Relaxed structures from a DFT study of Zn on Mo's site at the 1/2⟨111⟩ screw dislocation in Mo (Im-3m)

They can include metastable forms and reference structures, such as a clean host or a free molecule. Learned potentials proposed many of the starting structures, and made any amorphous part.

The defect in the dipole's cell (Mo692Zn), relaxed in PBEsol with the first 510 atoms held:
693
Lattice="26.8772 -24.396 1.3538 26.8772 24.396 -1.3538 0 0 8.1315" pbc="T T T"
Mo 27.551 21.079 -1.038
Mo 37.763 12.198 -0.619
Mo 14.741 12.197 -0.55
Mo 18.612 9.994 -0.378
Mo 18.611 14.401 -0.379
Mo 33.944 14.419 -0.445
Mo 18.619 5.584 -0.28
Mo 22.465 7.778 -0.258
Mo 30.125 7.75 -0.296
Mo 26.304 9.98 -0.275
Mo 22.466 12.197 -0.3
Mo 30.128 12.197 -0.337
Mo 26.304 14.414 -0.275
Mo 22.464 16.616 -0.258
Mo 30.125 16.645 -0.294
Mo 26.291 5.543 -0.197
Mo 26.291 18.851 -0.195
Mo 30.104 21.093 -0.162
Mo 18.591 1.157 -0.052
Mo 9.552 3.385 -0.087
Mo 22.445 3.35 -0.132
Mo 26.25 1.105 -0.048
Mo 26.25 23.29 -0.046
Mo 9.573 7.785 0.066
Mo 18.54 -3.298 0.217
Mo 14.756 -1.093 0.219
Mo 13.46 5.582 0.335
Mo 13.452 9.99 0.295
Mo 36.489 14.414 0.348
Mo 4.481 -1.073 0.375
Mo 50.574 -1.123 0.409
Mo 14.707 -5.544 0.492
Mo 8.275 1.167 0.533
Mo 17.328 7.789 0.514
Mo 17.321 12.197 0.467
Mo 32.672 12.197 0.495
Mo 32.671 16.646 0.538
Mo 37.745 -9.991 0.606
Mo 4.43 3.369 0.609
Mo 21.183 9.991 0.593
Mo 28.854 9.975 0.601
Mo 25.027 12.197 0.622
Mo 21.183 14.403 0.593
Mo 28.854 14.42 0.602
Mo 10.887 -7.77 0.749
Mo 13.476 1.164 0.683
Mo 17.332 3.379 0.684
Mo 28.844 5.531 0.683
Mo 21.181 5.573 0.682
Mo 25.023 7.767 0.661
Mo 25.022 16.627 0.661
Mo 21.18 18.821 0.681
Mo 28.843 18.864 0.685
Mo 10.882 -3.336 0.824
Mo 24.998 3.333 0.777
Mo 8.274 5.585 0.841
Mo 24.997 21.062 0.779
Mo 24.946 -1.106 0.948
Mo 21.143 1.14 0.86
Mo 7.066 -5.528 0.996
Mo 28.752 -3.35 1.032
Mo 17.288 -1.068 1.019
Mo 24.905 -18.852 1.096
Mo 24.905 -5.544 1.097
Mo 21.092 -3.304 1.065
Mo 12.16 3.405 1.129
Mo 12.16 7.783 1.13
Mo 32.578 -18.811 1.182
Mo 21.071 -16.646 1.194
Mo 28.732 -16.617 1.158
Mo 24.893 -14.415 1.175
Mo 21.069 -12.198 1.237
Mo 28.731 -12.198 1.2
Mo 24.893 -9.98 1.175
Mo 21.071 -7.75 1.196
Mo 28.732 -7.779 1.159
Mo 49.321 -3.351 1.222
Mo 7.031 -1.067 1.238
Mo 32.585 -14.402 1.279
Mo 17.252 -9.977 1.346
Mo 32.585 -9.994 1.279
Mo 17.254 -5.528 1.26
Mo 16.033 9.992 1.327
Mo 35.216 12.198 1.302
Mo 16.033 14.403 1.326
Mo 35.217 16.638 1.335
Mo 36.455 -12.198 1.45
Mo 13.438 -3.337 1.432
Mo 3.176 1.141 1.397
Mo 16.046 5.584 1.418
Mo 31.4 9.973 1.448
Mo 31.4 14.422 1.449
Mo 13.434 -12.198 1.52
Mo 13.433 -7.771 1.506
Mo 19.9 7.787 1.502
Mo 23.747 9.985 1.53
Mo 19.897 12.197 1.456
Mo 27.58 12.197 1.513
Mo 23.747 14.409 1.53
Mo 19.899 16.607 1.502
Mo 31.394 18.871 1.538
Mo 40.328 -9.991 1.648
Mo 10.846 1.166 1.581
Mo 6.988 3.379 1.576
Mo 19.891 3.368 1.649
Mo 23.737 5.558 1.61
Mo 27.576 7.757 1.552
Mo 27.576 16.637 1.553
Mo 23.736 18.836 1.611
Mo 16.045 1.166 1.726
Mo 27.551 3.316 1.671
Mo 27.551 21.079 1.672
Mo 27.5 -23.273 1.845
Mo 9.613 -5.544 1.763
Mo 27.5 -1.123 1.845
Mo 23.697 1.122 1.766
Mo 23.645 -21.079 1.938
Mo 23.645 -3.317 1.94
Mo 19.838 -1.074 1.882
Mo 10.861 5.582 1.923
Mo 27.46 -18.837 2
Mo 27.46 -5.559 2.001
Mo 5.78 -3.297 2.04
Mo 9.564 -1.092 2.039
Mo 23.621 -16.638 2.058
Mo 31.297 -16.608 2.109
Mo 27.449 -14.409 2.081
Mo 23.616 -12.198 2.098
Mo 27.449 -9.986 2.081
Mo 23.62 -7.758 2.059
Mo 31.297 -7.788 2.109
Mo 19.802 -5.525 2.075
Mo 15.989 -3.308 2.129
Mo 37.763 12.198 2.091
Mo 19.796 -14.423 2.162
Mo 31.3 -12.198 2.155
Mo 19.796 -9.974 2.163
Mo 1.927 -1.089 2.201
Mo 14.747 7.785 2.193
Mo 14.741 12.197 2.161
Mo 35.164 -14.403 2.285
Mo 15.981 -12.198 2.309
Mo 35.163 -9.993 2.284
Mo 15.98 -7.759 2.277
Mo 51.823 1.105 2.303
Mo 5.729 1.157 2.31
Mo 14.768 3.384 2.347
Mo 18.612 9.994 2.332
Mo 18.611 14.401 2.332
Mo 33.944 14.419 2.266
Mo 18.619 5.584 2.431
Mo 30.125 7.75 2.415
Mo 26.304 9.98 2.436
Mo 22.466 12.197 2.411
Mo 30.128 12.197 2.373
Mo 26.304 14.414 2.436
Mo 30.125 16.645 2.417
Mo 39.037 -12.198 2.483
Mo 12.16 -9.986 2.483
Mo 12.16 -5.555 2.483
Mo 12.159 -1.109 2.486
Mo 26.291 5.543 2.514
Mo 22.465 7.778 2.452
Mo 22.464 16.616 2.452
Mo 26.291 18.851 2.515
Mo 30.104 21.093 2.549
Mo 9.552 3.385 2.624
Mo 22.445 3.35 2.579
Mo 26.25 1.105 2.663
Mo 18.591 1.157 2.659
Mo 26.25 23.29 2.665
Mo 26.199 -21.062 2.832
Mo 8.331 -3.307 2.838
Mo 26.198 -3.333 2.834
Mo 22.392 -1.089 2.766
Mo 9.573 7.785 2.777
Mo 22.353 -18.865 2.926
Mo 30.016 -18.822 2.929
Mo 26.174 -16.628 2.949
Mo 26.174 -7.768 2.95
Mo 30.016 -5.574 2.929
Mo 22.352 -5.531 2.928
Mo 18.54 -3.298 2.928
Mo 14.756 -1.093 2.93
Mo 22.342 -14.42 3.009
Mo 30.013 -14.404 3.018
Mo 26.17 -12.198 2.989
Mo 22.342 -9.975 3.01
Mo 30.013 -9.992 3.018
Mo 13.46 5.582 3.046
Mo 13.452 9.99 3.005
Mo 33.869 -16.606 3.099
Mo 18.525 -12.198 3.116
Mo 33.875 -12.198 3.144
Mo 18.525 -7.75 3.074
Mo 4.481 -1.073 3.086
Mo 50.574 -1.123 3.12
Mo 36.489 14.414 3.059
Mo 14.707 -5.544 3.203
Mo 8.275 1.167 3.243
Mo 17.328 7.789 3.224
Mo 17.321 12.197 3.178
Mo 32.672 12.197 3.205
Mo 32.671 16.646 3.249
Mo 37.745 -14.406 3.317
Mo 14.708 -9.982 3.263
Mo 37.745 -9.991 3.316
Mo 4.43 3.369 3.32
Mo 21.183 9.991 3.303
Mo 28.854 9.975 3.312
Mo 25.027 12.197 3.332
Mo 21.183 14.403 3.303
Mo 28.854 14.42 3.313
Mo 13.476 1.164 3.394
Mo 17.332 3.379 3.394
Mo 28.844 5.531 3.393
Mo 21.181 5.573 3.393
Mo 25.023 7.767 3.371
Mo 25.022 16.627 3.372
Mo 21.18 18.821 3.392
Mo 28.844 18.864 3.396
Mo 10.887 -7.77 3.459
Mo 10.882 -3.336 3.535
Mo 24.998 3.333 3.488
Mo 24.997 21.062 3.489
Mo 21.143 1.14 3.571
Mo 8.274 5.585 3.552
Mo 28.753 -21.045 3.743
Mo 7.066 -5.528 3.707
Mo 28.752 -3.35 3.743
Mo 17.288 -1.068 3.73
Mo 24.946 -1.106 3.658
Mo 24.905 -18.852 3.806
Mo 24.905 -5.544 3.808
Mo 21.092 -3.304 3.775
Mo 12.16 3.405 3.839
Mo 12.16 7.783 3.84
Mo 32.578 -18.811 3.893
Mo 21.071 -16.646 3.905
Mo 28.732 -16.617 3.869
Mo 24.893 -14.415 3.885
Mo 21.069 -12.198 3.948
Mo 28.731 -12.198 3.911
Mo 24.893 -9.98 3.886
Mo 21.071 -7.75 3.906
Mo 28.732 -7.779 3.869
Mo 49.321 -3.351 3.932
Mo 7.031 -1.067 3.949
Mo 32.585 -14.402 3.989
Mo 32.585 -9.994 3.989
Mo 17.254 -5.528 3.97
Mo 16.033 9.992 4.037
Mo 35.216 12.198 4.013
Mo 16.033 14.403 4.036
Mo 35.217 16.638 4.045
Mo 17.253 -9.977 4.056
Mo 13.438 -3.337 4.143
Mo 3.176 1.141 4.108
Mo 16.046 5.584 4.129
Mo 13.434 -12.198 4.23
Mo 36.455 -12.198 4.161
Mo 13.433 -7.771 4.217
Mo 19.9 7.787 4.213
Mo 23.747 9.985 4.24
Mo 31.4 9.973 4.158
Mo 19.897 12.197 4.166
Mo 27.58 12.197 4.223
Mo 23.747 14.409 4.24
Mo 31.4 14.422 4.159
Mo 19.899 16.607 4.212
Mo 31.394 18.871 4.248
Mo 10.846 1.166 4.292
Mo 6.988 3.379 4.286
Mo 23.737 5.558 4.321
Mo 27.576 7.757 4.262
Mo 27.576 16.637 4.264
Mo 23.736 18.836 4.321
Mo 40.328 -9.991 4.359
Mo 16.045 1.166 4.437
Mo 27.551 3.316 4.381
Mo 19.891 3.368 4.359
Mo 27.551 21.079 4.383
Mo 9.613 -5.544 4.473
Mo 23.697 1.122 4.476
Mo 27.5 -23.273 4.556
Mo 23.645 -21.079 4.649
Mo 19.838 -1.074 4.593
Mo 27.5 -1.123 4.556
Mo 10.861 5.582 4.634
Mo 27.46 -18.837 4.71
Mo 27.46 -5.559 4.711
Mo 23.645 -3.317 4.651
Mo 9.564 -1.092 4.749
Mo 23.621 -16.638 4.768
Mo 31.297 -16.608 4.82
Mo 27.449 -14.409 4.792
Mo 23.616 -12.198 4.809
Mo 27.449 -9.986 4.792
Mo 23.62 -7.758 4.77
Mo 31.297 -7.788 4.819
Mo 19.802 -5.525 4.785
Mo 5.78 -3.298 4.751
Mo 15.989 -3.308 4.839
Mo 37.763 12.198 4.802
Mo 19.796 -14.423 4.873
Mo 31.3 -12.198 4.865
Mo 19.796 -9.974 4.874
Mo 1.927 -1.089 4.911
Mo 14.747 7.785 4.903
Mo 14.741 12.197 4.871
Mo 35.164 -14.403 4.996
Mo 15.981 -12.198 5.019
Mo 35.163 -9.993 4.995
Mo 15.98 -7.759 4.987
Mo 51.823 1.105 5.013
Mo 5.729 1.157 5.021
Mo 18.612 9.994 5.043
Mo 18.611 14.401 5.042
Mo 33.944 14.419 4.976
Mo 14.768 3.384 5.058
Mo 18.619 5.584 5.141
Mo 30.125 7.75 5.125
Mo 26.304 9.98 5.146
Mo 22.466 12.197 5.121
Mo 30.128 12.197 5.084
Mo 26.304 14.414 5.146
Mo 30.125 16.645 5.127
Mo 39.037 -12.198 5.193
Mo 12.16 -9.986 5.193
Mo 12.16 -5.555 5.193
Mo 12.159 -1.109 5.196
Mo 26.291 5.543 5.224
Mo 22.465 7.778 5.163
Mo 22.464 16.616 5.163
Mo 26.291 18.851 5.226
Mo 9.552 3.385 5.334
Mo 22.445 3.35 5.289
Mo 30.104 21.093 5.259
Mo 26.25 1.105 5.373
Mo 18.591 1.157 5.369
Mo 26.25 23.29 5.375
Mo 26.199 -21.062 5.543
Mo 8.331 -3.307 5.549
Mo 26.198 -3.333 5.544
Mo 22.392 -1.089 5.476
Mo 9.573 7.785 5.487
Mo 22.353 -18.865 5.636
Mo 30.016 -18.822 5.64
Mo 30.016 -5.574 5.639
Mo 22.352 -5.531 5.639
Mo 18.54 -3.298 5.638
Mo 14.756 -1.093 5.64
Mo 26.174 -16.628 5.66
Mo 22.342 -14.42 5.719
Mo 30.013 -14.404 5.729
Mo 26.17 -12.198 5.7
Mo 22.342 -9.975 5.72
Mo 30.013 -9.992 5.729
Mo 26.174 -7.768 5.661
Mo 13.452 9.99 5.716
Mo 33.869 -16.606 5.809
Mo 18.525 -12.198 5.827
Mo 18.525 -7.75 5.785
Mo 4.481 -1.073 5.796
Mo 50.574 -1.123 5.83
Mo 13.46 5.582 5.756
Mo 36.489 14.414 5.769
Mo 33.875 -12.198 5.854
Mo 14.707 -5.544 5.913
Mo 17.328 7.789 5.935
Mo 17.321 12.197 5.888
Mo 32.672 12.197 5.916
Mo 37.745 -14.406 6.027
Mo 14.708 -9.982 5.973
Mo 37.745 -9.991 6.027
Mo 8.275 1.167 5.954
Mo 4.43 3.369 6.03
Mo 21.183 9.991 6.014
Mo 28.854 9.975 6.022
Mo 25.027 12.197 6.043
Mo 21.183 14.403 6.014
Mo 28.854 14.42 6.024
Mo 32.671 16.646 5.96
Mo 13.476 1.164 6.105
Mo 17.332 3.379 6.105
Mo 28.844 5.531 6.104
Mo 21.181 5.573 6.103
Mo 25.023 7.767 6.082
Mo 25.022 16.627 6.083
Mo 21.18 18.821 6.103
Mo 28.844 18.864 6.107
Mo 10.887 -7.77 6.17
Mo 10.882 -3.336 6.245
Mo 24.998 3.333 6.198
Mo 24.997 21.062 6.2
Mo 21.143 1.14 6.281
Mo 8.274 5.585 6.262
Mo 7.066 -5.528 6.417
Mo 17.288 -1.068 6.44
Mo 24.946 -1.106 6.369
Mo 28.753 -21.045 6.454
Mo 24.905 -18.852 6.517
Mo 24.905 -5.544 6.518
Mo 28.752 -3.35 6.453
Mo 21.092 -3.304 6.486
Mo 32.578 -18.811 6.603
Mo 21.071 -16.646 6.615
Mo 28.732 -16.617 6.579
Mo 24.893 -14.415 6.596
Mo 28.731 -12.198 6.621
Mo 24.893 -9.98 6.596
Mo 21.071 -7.75 6.617
Mo 28.732 -7.779 6.58
Mo 49.321 -3.351 6.643
Mo 12.16 3.405 6.55
Mo 12.16 7.783 6.551
Mo 32.585 -14.402 6.7
Mo 21.069 -12.198 6.658
Mo 32.585 -9.994 6.7
Mo 17.254 -5.528 6.681
Mo 7.031 -1.067 6.659
Mo 16.033 9.992 6.748
Mo 35.216 12.198 6.724
Mo 16.033 14.403 6.747
Mo 17.253 -9.977 6.767
Mo 3.176 1.141 6.819
Mo 16.046 5.584 6.839
Mo 35.217 16.638 6.756
Mo 13.434 -12.198 6.941
Mo 36.455 -12.198 6.871
Mo 13.433 -7.771 6.927
Mo 13.438 -3.337 6.854
Mo 19.9 7.787 6.924
Mo 31.4 9.973 6.869
Mo 19.897 12.197 6.877
Mo 27.58 12.197 6.934
Mo 31.4 14.422 6.87
Mo 19.899 16.607 6.923
Mo 10.846 1.166 7.003
Mo 6.988 3.379 6.997
Mo 23.737 5.558 7.032
Mo 27.576 7.757 6.973
Mo 23.747 9.985 6.951
Mo 23.747 14.409 6.951
Mo 27.576 16.637 6.974
Mo 23.736 18.836 7.032
Mo 31.394 18.871 6.959
Mo 40.328 -9.991 7.069
Mo 16.045 1.166 7.148
Mo 27.551 3.316 7.092
Mo 19.891 3.368 7.07
Mo 9.613 -5.544 7.184
Mo 23.697 1.122 7.187
Mo 27.5 -23.273 7.266
Mo 19.838 -1.074 7.304
Mo 27.5 -1.123 7.266
Mo 10.861 5.582 7.345
Mo 23.645 -21.079 7.359
Mo 27.46 -18.837 7.421
Mo 27.46 -5.559 7.421
Mo 23.645 -3.317 7.361
Mo 23.621 -16.638 7.479
Mo 31.297 -16.608 7.53
Mo 27.449 -14.409 7.502
Mo 23.616 -12.198 7.519
Mo 27.449 -9.986 7.502
Mo 23.62 -7.758 7.48
Mo 31.297 -7.788 7.529
Mo 19.802 -5.525 7.496
Mo 5.78 -3.297 7.462
Mo 15.989 -3.308 7.55
Mo 9.564 -1.092 7.46
Mo 19.796 -14.423 7.583
Mo 31.3 -12.198 7.575
Mo 19.796 -9.974 7.584
Mo 1.927 -1.089 7.622
Mo 14.747 7.785 7.614
Mo 35.164 -14.403 7.705
Mo 15.981 -12.198 7.729
Mo 35.163 -9.993 7.705
Mo 15.98 -7.759 7.698
Mo 51.823 1.105 7.724
Mo 5.729 1.157 7.732
Mo 14.768 3.384 7.769
Mo 39.037 -12.198 7.903
Mo 12.16 -9.986 7.904
Mo 12.16 -5.555 7.904
Mo 12.159 -1.109 7.907
Mo 22.392 -1.089 8.187
Mo 26.199 -21.062 8.253
Mo 22.353 -18.865 8.346
Mo 30.016 -5.574 8.349
Mo 22.352 -5.531 8.349
Mo 8.33 -3.307 8.26
Mo 26.198 -3.333 8.254
Mo 30.016 -18.822 8.35
Mo 26.174 -16.628 8.37
Mo 22.342 -14.42 8.429
Mo 30.013 -14.404 8.439
Mo 26.17 -12.198 8.41
Mo 22.342 -9.975 8.43
Mo 30.013 -9.992 8.439
Mo 26.174 -7.768 8.371
Mo 33.869 -16.606 8.519
Mo 18.525 -12.198 8.537
Mo 18.525 -7.75 8.495
Mo 33.875 -12.198 8.564
Mo 37.745 -14.406 8.737
Mo 14.708 -9.982 8.684
Mo 28.753 -21.045 9.164
Mo 33.946 9.974 -0.442
Mo 30.103 3.304 -0.16
Mo 44.13 5.524 -0.106
Mo 40.35 3.323 0.039
Mo 40.309 7.762 0.15
Mo 33.866 -3.376 0.225
Mo 37.738 -1.106 0.223
Mo 46.766 -3.369 0.287
Mo 42.925 -1.164 0.349
Mo 36.494 5.532 0.416
Mo 36.491 9.979 0.351
Mo 46.718 1.072 0.518
Mo 32.674 7.748 0.541
Mo 37.738 -5.574 0.568
Mo 36.432 1.092 0.731
Mo 32.654 3.294 0.695
Mo 42.885 3.305 0.744
Mo 46.68 5.523 0.713
Mo 41.621 -7.783 0.832
Mo 28.802 1.088 0.849
Mo 42.853 7.752 0.915
Mo 41.638 -3.366 0.986
Mo 32.605 -1.158 0.963
Mo 45.493 -5.585 1.069
Zn 39.035 1.15 1.129
Mo 39.036 5.548 1.128
Mo 39.037 9.982 1.129
Mo 32.58 -5.584 1.183
Mo 17.252 -14.42 1.343
Mo 36.435 -3.365 1.265
Mo 45.468 -1.158 1.29
Mo 35.221 7.752 1.342
Mo 36.452 -7.782 1.42
Mo 49.272 1.088 1.406
Mo 41.64 1.091 1.52
Mo 35.188 3.306 1.51
Mo 31.395 5.524 1.541
Mo 45.42 3.294 1.559
Mo 40.335 -5.575 1.684
Mo 31.356 1.073 1.736
Mo 41.579 5.532 1.84
Mo 44.202 -7.789 1.864
Mo 35.148 -1.164 1.904
Mo 41.583 9.978 1.906
Mo 31.307 -3.369 1.966
Mo 44.208 -3.377 2.027
Mo 40.335 -1.107 2.025
Mo 37.765 7.762 2.107
Mo 35.154 -5.58 2.197
Mo 48.023 -1.143 2.209
Mo 37.723 3.323 2.217
Mo 33.945 9.976 2.268
Mo 44.164 1.064 2.351
Mo 47.971 3.303 2.414
Mo 33.944 5.524 2.362
Mo 39.037 -7.779 2.482
Mo 39.044 -3.392 2.486
Mo 33.894 1.064 2.614
Mo 30.103 3.303 2.551
Mo 44.128 5.524 2.604
Mo 40.286 3.287 2.739
Mo 42.919 -5.581 2.764
Mo 30.053 -1.142 2.755
Mo 33.867 -3.378 2.931
Mo 37.722 -1.147 2.932
Mo 40.308 7.762 2.859
Mo 46.766 -3.37 2.998
Mo 18.523 -16.648 3.068
Mo 33.871 -7.789 3.099
Mo 42.914 -1.165 3.055
Mo 36.488 5.542 3.131
Mo 36.49 9.98 3.061
Mo 46.721 1.071 3.228
Mo 37.739 -5.572 3.274
Mo 32.673 7.749 3.252
Mo 36.408 1.084 3.445
Mo 32.65 3.296 3.409
Mo 46.679 5.523 3.424
Mo 41.623 -7.783 3.543
Mo 42.863 3.302 3.458
Mo 28.803 1.088 3.559
Mo 42.853 7.753 3.627
Mo 41.64 -3.374 3.684
Mo 32.603 -1.157 3.675
Mo 45.493 -5.585 3.78
Mo 39.034 5.544 3.838
Mo 39.037 9.982 3.84
Mo 32.58 -5.584 3.893
Mo 38.986 1.115 3.878
Mo 36.432 -3.377 3.977
Mo 45.468 -1.158 3.996
Mo 17.251 -14.422 4.052
Mo 36.451 -7.783 4.131
Mo 49.27 1.088 4.116
Mo 35.219 7.756 4.053
Mo 41.62 1.081 4.24
Mo 35.199 3.302 4.22
Mo 45.415 3.292 4.265
Mo 31.395 5.524 4.253
Mo 40.336 -5.579 4.397
Mo 31.354 1.072 4.45
Mo 41.575 5.525 4.539
Mo 44.203 -7.789 4.574
Mo 35.145 -1.175 4.619
Mo 41.583 9.98 4.615
Mo 31.309 -3.368 4.677
Mo 44.205 -3.379 4.737
Mo 40.356 -1.168 4.731
Mo 37.764 7.763 4.817
Mo 35.155 -5.582 4.908
Mo 48.023 -1.144 4.921
Mo 37.748 3.332 4.918
Mo 33.946 9.974 4.978
Mo 44.166 1.062 5.056
Mo 47.971 3.304 5.124
Mo 33.946 5.526 5.073
Mo 39.037 -7.781 5.192
Mo 39.037 -3.403 5.192
Mo 33.908 1.062 5.328
Mo 30.102 3.305 5.261
Mo 44.128 5.525 5.313
Mo 42.919 -5.582 5.476
Mo 30.051 -1.143 5.465
Mo 40.327 3.331 5.469
Mo 33.869 -3.379 5.646
Mo 37.718 -1.167 5.649
Mo 40.31 7.762 5.572
Mo 46.765 -3.368 5.708
Mo 18.525 -16.648 5.778
Mo 33.87 -7.789 5.809
Mo 42.929 -1.176 5.764
Mo 36.499 5.525 5.849
Mo 36.491 9.98 5.773
Mo 46.72 1.071 5.936
Mo 37.737 -5.579 5.987
Mo 32.672 7.749 5.963
Mo 36.455 1.082 6.144
Mo 32.658 3.293 6.12
Mo 46.68 5.524 6.134
Mo 42.875 3.302 6.165
Mo 41.623 -7.784 6.253
Mo 28.804 1.088 6.27
Mo 42.855 7.755 6.335
Mo 41.641 -3.377 6.404
Mo 32.606 -1.157 6.388
Mo 45.493 -5.585 6.49
Mo 39.087 1.114 6.51
Mo 39.04 5.544 6.55
Mo 39.038 9.982 6.549
Mo 32.581 -5.584 6.604
Mo 36.434 -3.373 6.698
Mo 45.471 -1.158 6.709
Mo 17.251 -14.422 6.763
Mo 36.451 -7.783 6.841
Mo 49.271 1.088 6.828
Mo 35.221 7.753 6.761
Mo 41.666 1.082 6.938
Mo 35.211 3.303 6.927
Mo 45.423 3.295 6.976
Mo 31.395 5.523 6.962
Mo 40.334 -5.572 7.11
Mo 31.353 1.072 7.157
Mo 44.203 -7.789 7.284
Mo 35.16 -1.164 7.328
Mo 41.585 5.541 7.257
Mo 41.584 9.98 7.328
Mo 31.307 -3.369 7.387
Mo 40.351 -1.15 7.447
Mo 44.207 -3.379 7.452
Mo 37.765 7.762 7.529
Mo 35.154 -5.58 7.619
Mo 48.021 -1.143 7.63
Mo 37.787 3.287 7.648
Mo 44.18 1.063 7.771
Mo 47.971 3.303 7.835
Mo 33.945 5.525 7.783
Mo 39.037 -7.779 7.902
Mo 39.03 -3.392 7.898
Mo 33.909 1.065 8.033
Mo 42.919 -5.581 8.186
Mo 30.052 -1.142 8.176
Mo 18.523 -16.648 8.489
Mo 33.871 -7.788 8.52
